Relaxed crystal structures

WSi3 (I4/mmm), relaxed in r2SCAN:
{"group": "I4/mmm", "cell": {"a": 3.429, "c": 19.873}, "sites": [["W", "4e", 0, 0, 0.1566], ["Si", "4e", 0, 0, 0.2868], ["Si", "8g", 0, 0.5, 0.0608]]}

WSi3 (I4/mmm), relaxed in r2SCAN:
{"group": "I4/mmm", "cell": {"a": 3.208, "c": 22.486}, "sites": [["W", "4e", 0, 0, 0.1634], ["Si", "4e", 0, 0, 0.2797], ["Si", "4e", 0, 0, 0.3979], ["Si", "4e", 0, 0, 0.0503]]}

W2Si5 (I4/mmm), no spin, relaxed in r2SCAN:
{"group": "I4/mmm", "cell": {"a": 3.209, "c": 38.094}, "sites": [["Si", "4e", 0, 0, 0.0296], ["Si", "4e", 0, 0, 0.4397], ["W", "4e", 0, 0, 0.0963], ["Si", "4e", 0, 0, 0.3699], ["Si", "4e", 0, 0, 0.165], ["W", "4e", 0, 0, 0.3013], ["Si", "4e", 0, 0, 0.2327]]}

WSi3 (Pmma), relaxed in r2SCAN:
{"group": "Pmma", "cell": {"a": 6.372, "b": 30.401, "c": 6.44}, "sites": [["Si", "4i", 0.0645, 0, 0.8316], ["Si", "8l", 0.0653, 0.0633, 0.3325], ["Si", "8l", 0.0654, 0.1261, 0.8314], ["Si", "8l", 0.0053, 0.1997, 0.7366], ["W", "4k", 0.25, 0.2445, 0.0006], ["W", "4k", 0.25, 0.244, 0.4961], ["Si", "8l", -0.0024, 0.2851, 0.2496], ["Si", "4k", 0.25, 0.3282, 0.0005], ["Si", "4k", 0.25, 0.3284, 0.4994], ["W", "8l", 0.0004, 0.3715, 0.2503], ["Si", "4k", 0.25, 0.4136, -0.0001], ["Si", "4k", 0.25, 0.4137, 0.4998], ["Si", "8l", 0, 0.4575, 0.2499], ["W", "2f", 0.25, 0.5, 0.0002], ["W", "2f", 0.25, 0.5, 0.5]]}

WSi3 (Pmma), relaxed in r2SCAN:
{"group": "Pmma", "cell": {"a": 6.429, "b": 28.76, "c": 6.448}, "sites": [["Si", "4i", 0.0664, 0, 0.8334], ["Si", "8l", 0.0666, 0.0661, 0.3331], ["Si", "8l", 0.0417, 0.1376, 0.8022], ["Si", "4k", 0.25, 0.187, 0.0126], ["Si", "4k", 0.25, 0.1812, 0.5075], ["W", "8l", -0.001, 0.2285, 0.2512], ["Si", "4k", 0.25, 0.2742, -0.0022], ["Si", "4k", 0.25, 0.2731, 0.4975], ["Si", "8l", 0.0001, 0.3195, 0.2512], ["W", "4k", 0.25, 0.3643, 0.0002], ["W", "4k", 0.25, 0.3644, 0.5], ["Si", "8l", -0.0001, 0.4092, 0.25], ["Si", "4k", 0.25, 0.4552, -0.0001], ["Si", "4k", 0.25, 0.4552, 0.5], ["W", "4j", 0, 0.5, 0.2499]]}

WSi3 (I4/mmm), relaxed in r2SCAN:
{"group": "I4/mmm", "cell": {"a": 3.238, "c": 220.207}, "sites": [["Si", "4e", 0, 0, 0.0053], ["Si", "4e", 0, 0, 0.4912], ["Si", "4e", 0, 0, 0.4805], ["Si", "4e", 0, 0, 0.023], ["Si", "4e", 0, 0, 0.0337], ["Si", "4e", 0, 0, 0.4628], ["Si", "4e", 0, 0, 0.4521], ["Si", "4e", 0, 0, 0.0514], ["Si", "4e", 0, 0, 0.0621], ["Si", "4e", 0, 0, 0.4344], ["Si", "4e", 0, 0, 0.4237], ["W", "4e", 0, 0, 0.0823], ["Si", "4e", 0, 0, 0.4121], ["W", "4e", 0, 0, 0.4002], ["Si", "4e", 0, 0, 0.0938], ["Si", "4e", 0, 0, 0.1056], ["W", "4e", 0, 0, 0.1175], ["Si", "4e", 0, 0, 0.3884], ["Si", "4e", 0, 0, 0.3767], ["W", "4e", 0, 0, 0.3649], ["Si", "4e", 0, 0, 0.1293], ["Si", "4e", 0, 0, 0.141], ["W", "4e", 0, 0, 0.1528], ["Si", "4e", 0, 0, 0.353], ["Si", "4e", 0, 0, 0.3414], ["W", "4e", 0, 0, 0.3295], ["Si", "4e", 0, 0, 0.1646], ["Si", "4e", 0, 0, 0.1763], ["W", "4e", 0, 0, 0.1882], ["Si", "4e", 0, 0, 0.3177], ["Si", "4e", 0, 0, 0.306], ["W", "4e", 0, 0, 0.2942], ["Si", "4e", 0, 0, 0.2], ["Si", "4e", 0, 0, 0.2117], ["W", "4e", 0, 0, 0.2235], ["Si", "4e", 0, 0, 0.2823], ["Si", "4e", 0, 0, 0.2707], ["W", "4e", 0, 0, 0.2588], ["Si", "4e", 0, 0, 0.2353], ["Si", "4e", 0, 0, 0.247]]}

WSi3 (P42/mnm), relaxed in r2SCAN:
{"group": "P4_2/mnm", "cell": {"a": 6.318, "c": 6.973}, "sites": [["W", "4f", 0.3321, 0.3321, 0], ["Si", "4c", 0, 0.5, 0], ["Si", "8j", 0.1374, 0.1374, 0.2561]]}

WSi3 (Pbcm), relaxed in r2SCAN:
{"group": "Pbcm", "cell": {"a": 28.774, "b": 6.415, "c": 6.41}, "sites": [["Si", "8e", 0.0337, 0.5815, 0.0664], ["Si", "8e", 0.1028, 0.0696, 0.0602], ["Si", "4d", 0.1354, 0.7332, 0.25], ["Si", "8e", 0.1838, 1.0156, 0.0025], ["W", "4d", 0.2312, 0.2504, 0.25], ["W", "4d", 0.2247, 0.7463, 0.25], ["Si", "8e", 0.2734, 0.5012, 0.0003], ["Si", "4d", 0.319, 0.2503, 0.25], ["Si", "4d", 0.3189, 0.7499, 0.25], ["W", "8e", 0.3642, 0.5014, -0.0005], ["Si", "4d", 0.409, 0.2499, 0.25], ["Si", "4d", 0.4092, 0.7498, 0.25], ["Si", "8e", 0.4551, 0.4997, 0], ["W", "4d", 0.5001, 0.25, 0.25]]}

W9Si34 (C2/m), no spin, relaxed in r2SCAN:
{"group": "C2/m", "cell": {"a": 13.567, "b": 7.698, "c": 13.04, "beta": 92.29}, "sites": [["W", "2a", 0, 0, 0], ["W", "4i", 0.1618, 0, 0.8211], ["W", "4i", 0.172, 0, 0.1695], ["W", "4i", 0.3314, 0, 0.9998], ["W", "4i", 0.4922, 0, 0.8325], ["Si", "4g", 0, 0.3338, 0], ["Si", "4i", 0.0867, 0, 0.3398], ["Si", "4i", 0.2627, 0, 0.5572], ["Si", "4i", 0.269, 0, 0.3555], ["Si", "4i", 0.4299, 0, 0.6424], ["Si", "8j", 0.0022, 0.2359, 0.4124], ["Si", "8j", 0.0056, 0.1671, 0.1762], ["Si", "8j", 0.1583, 0.3388, 0.8211], ["Si", "8j", 0.1602, 0.1935, 0.6484], ["Si", "8j", 0.1667, 0.1668, 0.9984], ["Si", "8j", 0.1722, 0.3349, 0.1722]]}

WSi3 (P21/m), relaxed in r2SCAN:
{"group": "P2_1/m", "cell": {"a": 6.37, "b": 3.297, "c": 57.447, "beta": 91.59}, "sites": [["Si", "2e", 0.9354, 0.25, 0.0115], ["Si", "2e", 0.5703, 0.25, 0.0115], ["Si", "2e", 0.0797, 0.25, 0.0491], ["Si", "2e", 0.4449, 0.25, 0.0491], ["Si", "2e", 0.9502, 0.75, 0.0721], ["Si", "2e", 0.5859, 0.75, 0.0721], ["Si", "2e", 0.0961, 0.75, 0.1097], ["Si", "2e", 0.4588, 0.75, 0.1097], ["Si", "2e", 0.9652, 0.25, 0.133], ["Si", "2e", 0.6014, 0.25, 0.133], ["Si", "2e", 0.0461, 0.25, 0.1729], ["Si", "2e", 0.5407, 0.25, 0.1729], ["W", "2e", 0.2991, 0.75, 0.1956], ["W", "2e", 0.799, 0.75, 0.1956], ["Si", "2e", 0.0541, 0.25, 0.2175], ["Si", "2e", 0.5549, 0.25, 0.2175], ["Si", "2e", 0.3101, 0.75, 0.2401], ["Si", "2e", 0.8101, 0.75, 0.2401], ["W", "2e", 0.0659, 0.25, 0.2629], ["W", "2e", 0.5657, 0.25, 0.2629], ["Si", "2e", 0.3214, 0.75, 0.2851], ["Si", "2e", 0.8214, 0.75, 0.2851], ["Si", "2e", 0.0771, 0.25, 0.3082], ["Si", "2e", 0.5772, 0.25, 0.3082], ["W", "2e", 0.3328, 0.75, 0.3306], ["W", "2e", 0.8327, 0.75, 0.3306], ["Si", "2e", 0.0884, 0.25, 0.3529], ["Si", "2e", 0.5883, 0.25, 0.3529], ["Si", "2e", 0.3441, 0.75, 0.376], ["Si", "2e", 0.8441, 0.75, 0.376], ["W", "2e", 0.0996, 0.25, 0.3984], ["W", "2e", 0.5997, 0.25, 0.3984], ["Si", "2e", 0.3552, 0.75, 0.4207], ["Si", "2e", 0.8552, 0.75, 0.4207], ["Si", "2e", 0.111, 0.25, 0.4438], ["Si", "2e", 0.611, 0.25, 0.4438], ["W", "2e", 0.3666, 0.75, 0.4661], ["W", "2e", 0.8666, 0.75, 0.4661], ["Si", "2e", 0.1221, 0.25, 0.4885], ["Si", "2e", 0.6221, 0.25, 0.4885]]}

WSi3 (Pm-3n), relaxed in r2SCAN:
{"group": "Pm-3n", "cell": {"a": 4.784}, "sites": [["W", "2a", 0, 0, 0], ["Si", "6c", 0.25, 0, 0.5]]}

WSi3 (Fddd), relaxed in r2SCAN:
{"group": "Fddd", "origin": 2, "cell": {"a": 8.201, "b": 8.237, "c": 13.913}, "sites": [["W", "16g", 0.125, 0.125, 0.2897], ["Si", "16e", 0.2821, 0.125, 0.125], ["Si", "32h", 0.0535, 0.3578, 0.7032]]}

ReSi3 (Pm-3n), no spin, relaxed in r2SCAN:
{"group": "Pm-3n", "cell": {"a": 4.732}, "sites": [["Re", "2a", 0, 0, 0], ["Si", "6c", 0.25, 0, 0.5]]}

ReSi3 (Fddd), no spin, relaxed in r2SCAN:
{"group": "Fddd", "origin": 2, "cell": {"a": 8.066, "b": 8.381, "c": 13.568}, "sites": [["Re", "16g", 0.125, 0.125, 0.3003], ["Si", "16e", 0.2769, 0.125, 0.125], ["Si", "32h", 0.0508, 0.3627, 0.7067]]}
